Relaxed structures from a DFT study of the aqueous equilibrium [SnF3(H2O)3]⁺ + F⁻ ⇌ [SnF4(H2O)2] + H2O

They can include metastable forms and fragments. Learned potentials proposed many of the starting structures.

A dissolved species (4 F, 4 H, 2 O and 1 Sn atoms, singlet), relaxed in B3LYP-D4 in a continuum of water:
11
pbc="F F F"
Sn 0.336 -0.573 0.556
F -0.494 0.593 1.91
F 1.001 -1.445 -1.081
F 2.071 -0.668 1.486
F -0.377 -2.235 1.337
O -1.544 -0.36 -0.536
O 0.999 1.291 -0.369
H 1.063 1.306 -1.342
H -2.078 0.435 -0.347
H -1.495 -0.44 -1.507
H 0.517 2.097 -0.106

A dissolved species (4 F, 6 H, 3 O and 1 Sn atoms, singlet), relaxed in B3LYP-D4 in a continuum of water:
14
pbc="F F F"
Sn 0.072 0.136 -0.201
F -0.876 -0.63 -1.804
F -1.601 0.995 0.394
F 1.721 -0.854 -0.636
F 1.17 1.669 0.503
O -0.85 -1.858 0.441
O 0.523 -0.303 2.002
O 0.386 1.588 -1.932
H -1.178 -2.316 -0.353
H -0.267 -2.489 0.899
H -0.235 -0.514 2.575
H 0.943 0.487 2.386
H -0.315 1.57 -2.606
H 0.507 2.517 -1.669

A dissolved species (4 F, 4 H, 2 O and 1 Sn atoms, singlet), relaxed in B3LYP-D4 in a continuum of water:
11
pbc="F F F"
Sn 0.578 -0.497 0.402
F 0.915 1.136 1.451
F 2.487 -0.854 0.07
F -0.054 -1.875 -0.856
F 0.454 -1.665 1.984
O 0.586 0.809 -1.346
O -1.537 -0.026 0.675
H 0.464 1.765 -1.195
H -0.006 0.562 -2.081
H -1.751 0.882 0.96
H -2.138 -0.238 -0.064

A dissolved species (4 F, 4 H, 2 O and 1 Sn atoms, singlet), relaxed in B3LYP-D4 in a continuum of water:
11
pbc="F F F"
Sn 0.063 0.047 0.019
F -0.357 -1.881 0.11
F 1.777 -0.279 0.941
F 0.548 1.948 -0.201
F -1.71 0.407 -0.773
O 0.978 -0.33 -1.911
O -0.811 0.45 1.966
H -1.771 0.304 2.06
H 1.009 0.414 -2.541
H 0.661 -1.109 -2.407
H -0.385 0.03 2.737

A dissolved species (4 F, 4 H, 2 O and 1 Sn atoms, singlet), relaxed in B3LYP-D4 in a continuum of water:
11
pbc="F F F"
Sn 0.337 -0.58 0.543
F -0.507 0.572 1.902
F 1.003 -1.458 -1.089
F 2.071 -0.643 1.477
F -0.361 -2.249 1.325
O -1.537 -0.369 -0.556
O 1.007 1.272 -0.405
H 0.751 1.405 -1.338
H -2.055 0.444 -0.4
H -1.491 -0.492 -1.522
H 0.783 2.097 0.064

A dissolved species (4 F, 4 H, 2 O and 1 Sn atoms, singlet), relaxed in B3LYP-D4 in a continuum of water:
11
pbc="F F F"
Sn 0.33 -0.563 0.568
F -0.507 0.596 1.922
F 1.001 -1.439 -1.065
F 2.067 -0.654 1.495
F -0.382 -2.228 1.347
O -1.55 -0.347 -0.523
O 0.989 1.303 -0.352
H 1.276 1.243 -1.283
H -2.094 0.436 -0.317
H -1.507 -0.409 -1.496
H 0.377 2.061 -0.296

A dissolved species with 12 outer waters (4 F, 28 H, 14 O and 1 Sn atoms, singlet), relaxed in B3LYP-D4 in a continuum of water:
47
pbc="F F F"
Sn 2.133 -0.349 -0.195
F 1.99 -0.092 1.778
F 2.286 -0.554 -2.175
F 4.12 -0.439 -0.023
F 1.978 -2.328 -0.005
O 0.033 -0.189 -0.323
O 2.271 1.737 -0.462
H 1.75 2.072 -1.275
H -0.364 0.493 0.32
H -0.343 0.054 -1.258
H 1.924 2.27 0.336
O 0.916 2.519 -2.525
H 0.483 3.376 -2.385
H 0.183 1.862 -2.616
O 0.58 -1.611 3.575
H 0.464 -2.412 3.009
H 1.135 -1.027 3.017
O -3.564 0.359 -2.519
H -3.935 1.169 -2.139
H -3.812 -0.364 -1.886
O -1.013 1.484 1.375
H -1.789 1.938 1.011
H -1.359 0.869 2.077
O -0.88 0.453 -2.608
H -0.553 -0.242 -3.232
H -1.875 0.43 -2.612
O 1.274 3 1.569
H 1.079 3.932 1.387
H 0.396 2.548 1.607
O 0.459 -1.484 -3.964
H 1.218 -1.236 -3.393
H 0.749 -1.29 -4.868
O -1.79 -0.45 3.064
H -0.942 -0.869 3.381
H -2.362 -0.35 3.84
O -1.935 -2.013 0.757
H -1.263 -1.497 0.268
H -2.047 -1.503 1.592
O 5.15 1.706 1.411
H 4.399 2.317 1.443
H 4.814 0.944 0.898
O -4.136 -1.719 -0.851
H -4.912 -1.577 -0.289
H -3.379 -1.838 -0.223
O 0.21 -3.622 1.682
H 0.884 -3.259 1.072
H -0.625 -3.219 1.359
